Relaxed surfaces of Sr2CuSi (Amm2)

Miller indices refer to the conventional cell with roughly a = 4.2 Å, b = 4.8 Å, c = 11.6 Å. A slab's termination, or an adsorbate's site, needn't be the most stable one. Unless it was free, the lattice is the bulk crystal's, which may come from another functional.

A (001) slab (2 Cu, 2 Si and 4 Sr atoms, net moment 1.4 μB), relaxed in r2SCAN with the first 4 atoms held:
8
Lattice="4.3979 0 0 0 4.8707 0 0 0 23.7364" pbc="T T F"
Sr 0 0 6.474
Si 2.199 2.435 7.516
Cu 0 2.435 8.377
Sr 2.199 0 9.526
Sr 0 2.435 11.768
Si 2.199 0 12.836
Cu 0 0 13.652
Sr 2.199 2.435 14.91
